Relaxed surfaces of MgZr4N (C2/c)

Miller indices refer to the conventional cell with roughly a = 14.3 Å, b = 5.5 Å, c = 6.2 Å, beta = 103.9°. A slab's termination, or an adsorbate's site, needn't be the most stable one. Unless it was free, the lattice is the bulk crystal's, which may come from another functional.

A (100) slab (8 Mg, 8 N and 32 Zr atoms, net moment 2.7 μB), relaxed in r2SCAN:
48
Lattice="6.2635 0 0 0 10.994 0 0 0 28.9346" pbc="T T F"
Mg 1.46 5.209 7.605
Mg 4.592 5.785 7.605
Zr 2.331 2.465 9.068
Zr 5.523 3.017 9.073
Zr 2.391 7.977 9.073
Zr 5.463 8.529 9.068
Zr 0.381 0.338 10.325
Zr 3.487 5.12 10.3
Zr 0.356 5.874 10.3
Zr 3.513 10.656 10.325
N 2.215 1.369 10.976
N 5.355 4.123 10.992
N 2.223 6.871 10.992
N 5.347 9.625 10.976
Zr 4.071 2.394 11.66
Zr 0.939 3.099 11.684
Zr 4.07 7.895 11.684
Zr 0.94 8.6 11.66
Zr 2.07 0.302 12.981
Zr 5.196 5.185 12.974
Zr 2.064 5.809 12.974
Zr 5.202 10.692 12.981
Mg 6.041 2.41 14.467
Mg 2.909 3.089 14.467
Mg 6.041 7.905 14.467
Mg 2.909 8.584 14.467
Zr 3.748 0.302 15.954
Zr 0.622 5.185 15.96
Zr 3.754 5.809 15.96
Zr 0.616 10.692 15.954
Zr 1.747 2.394 17.275
Zr 4.879 3.099 17.25
Zr 1.748 7.895 17.25
Zr 4.878 8.6 17.275
N 0.463 4.123 17.942
N 3.595 6.871 17.942
N 3.603 1.369 17.958
N 0.471 9.625 17.958
Zr 5.437 0.338 18.61
Zr 2.331 5.12 18.634
Zr 5.462 5.874 18.634
Zr 2.305 10.656 18.61
Zr 3.487 2.465 19.867
Zr 0.295 3.017 19.862
Zr 3.426 7.977 19.862
Zr 0.355 8.529 19.867
Mg 4.358 5.209 21.329
Mg 1.226 5.785 21.329

A (100) slab with H added as an adsorbate (1 H, 8 Mg, 8 N and 32 Zr atoms, net moment 1.7 μB), relaxed in r2SCAN with the first 26 atoms held:
49
Lattice="6.2635 0 0 0 10.994 0 0 0 28.9346" pbc="T T F"
Mg 1.46 5.209 6.355
Mg 4.592 5.785 6.355
Zr 2.331 2.465 7.818
Zr 5.523 3.017 7.823
Zr 2.391 7.977 7.823
Zr 5.463 8.529 7.818
Zr 0.381 0.338 9.075
Zr 3.487 5.12 9.05
Zr 0.356 5.874 9.05
Zr 3.513 10.656 9.075
N 2.215 1.369 9.726
N 5.355 4.123 9.742
N 2.223 6.871 9.742
N 5.347 9.625 9.726
Zr 4.071 2.394 10.41
Zr 0.939 3.099 10.434
Zr 4.07 7.895 10.434
Zr 0.94 8.6 10.41
Zr 2.07 0.302 11.731
Zr 5.196 5.185 11.724
Zr 2.064 5.809 11.724
Zr 5.202 10.692 11.731
Mg 6.041 2.41 13.217
Mg 2.909 3.089 13.217
Mg 6.041 7.905 13.217
Mg 2.909 8.584 13.217
Zr 3.753 0.305 14.732
Zr 0.622 5.185 14.703
Zr 3.752 5.808 14.697
Zr 0.608 10.705 14.716
Zr 1.744 2.396 16.042
Zr 4.871 3.091 16.001
Zr 1.744 7.906 15.993
Zr 4.882 8.605 16.009
N 3.602 1.36 16.741
N 0.457 4.127 16.691
N 3.595 6.88 16.674
N 0.459 9.631 16.71
Zr 5.437 0.328 17.436
Zr 2.334 5.138 17.371
Zr 5.464 5.881 17.361
Zr 2.286 10.659 17.379
Zr 3.451 2.494 18.622
Zr 0.25 3.031 18.606
Zr 3.443 7.982 18.598
Zr 0.344 8.493 18.609
H 5.202 1.502 19.187
Mg 4.38 5.24 20.064
Mg 1.267 5.732 20.07

A (100) slab with H added as an adsorbate (1 H, 8 Mg, 8 N and 32 Zr atoms, net moment 2.3 μB), relaxed in r2SCAN with the first 26 atoms held:
49
Lattice="6.2635 0 0 0 10.994 0 0 0 28.9346" pbc="T T F"
Mg 1.46 5.209 6.355
Mg 4.592 5.785 6.355
Zr 2.331 2.465 7.818
Zr 5.523 3.017 7.823
Zr 2.391 7.977 7.823
Zr 5.463 8.529 7.818
Zr 0.381 0.338 9.075
Zr 3.487 5.12 9.05
Zr 0.356 5.874 9.05
Zr 3.513 10.656 9.075
N 2.215 1.369 9.726
N 5.355 4.123 9.742
N 2.223 6.871 9.742
N 5.347 9.625 9.726
Zr 4.071 2.394 10.41
Zr 0.939 3.099 10.434
Zr 4.07 7.895 10.434
Zr 0.94 8.6 10.41
Zr 2.07 0.302 11.731
Zr 5.196 5.185 11.724
Zr 2.064 5.809 11.724
Zr 5.202 10.692 11.731
Mg 6.041 2.41 13.217
Mg 2.909 3.089 13.217
Mg 6.041 7.905 13.217
Mg 2.909 8.584 13.217
Zr 3.753 0.302 14.706
Zr 0.625 5.187 14.707
Zr 3.762 5.816 14.711
Zr 0.624 10.688 14.709
Zr 1.747 2.387 16.018
Zr 4.881 3.107 16.003
Zr 1.734 7.885 16.012
Zr 4.865 8.607 16.025
N 3.606 1.37 16.701
N 0.47 4.119 16.689
N 3.601 6.872 16.706
N 0.463 9.632 16.717
Zr 5.445 0.35 17.353
Zr 2.35 5.102 17.381
Zr 5.478 5.881 17.383
Zr 2.32 10.647 17.36
Zr 3.481 2.441 18.612
Zr 0.31 3.025 18.615
Zr 0.341 8.55 18.623
Zr 3.356 7.9 18.653
Mg 1.217 5.838 20.044
H 1.747 7.905 20.039
Mg 4.388 5.164 20.059

A (100) slab with H added as an adsorbate (1 H, 8 Mg, 8 N and 32 Zr atoms, net moment 3.5 μB), relaxed in r2SCAN with the first 26 atoms held:
49
Lattice="6.2635 0 0 0 10.994 0 0 0 28.9346" pbc="T T F"
Mg 1.46 5.209 6.355
Mg 4.592 5.785 6.355
Zr 2.331 2.465 7.818
Zr 5.523 3.017 7.823
Zr 2.391 7.977 7.823
Zr 5.463 8.529 7.818
Zr 0.381 0.338 9.075
Zr 3.487 5.12 9.05
Zr 0.356 5.874 9.05
Zr 3.513 10.656 9.075
N 2.215 1.369 9.726
N 5.355 4.123 9.742
N 2.223 6.871 9.742
N 5.347 9.625 9.726
Zr 4.071 2.394 10.41
Zr 0.939 3.099 10.434
Zr 4.07 7.895 10.434
Zr 0.94 8.6 10.41
Zr 2.07 0.302 11.731
Zr 5.196 5.185 11.724
Zr 2.064 5.809 11.724
Zr 5.202 10.692 11.731
Mg 6.041 2.41 13.217
Mg 2.909 3.089 13.217
Mg 6.041 7.905 13.217
Mg 2.909 8.584 13.217
Zr 3.737 0.276 14.742
Zr 0.626 5.194 14.699
Zr 3.756 5.803 14.698
Zr 0.61 10.695 14.734
Zr 1.749 2.391 16.023
Zr 4.893 3.075 16.002
Zr 1.759 7.925 16.003
Zr 4.897 8.595 16.025
N 3.593 1.383 16.663
N 0.473 4.121 16.679
N 3.6 6.88 16.68
N 0.469 9.648 16.744
Zr 2.33 5.137 17.357
Zr 5.463 5.86 17.357
Zr 5.364 0.281 17.467
Zr 2.274 10.684 17.456
Zr 3.48 2.44 18.612
Zr 0.313 3.019 18.596
Zr 3.462 7.953 18.617
Zr 0.365 8.449 18.61
H 3.751 0.358 18.937
Mg 4.415 5.201 20.072
Mg 1.288 5.727 20.087
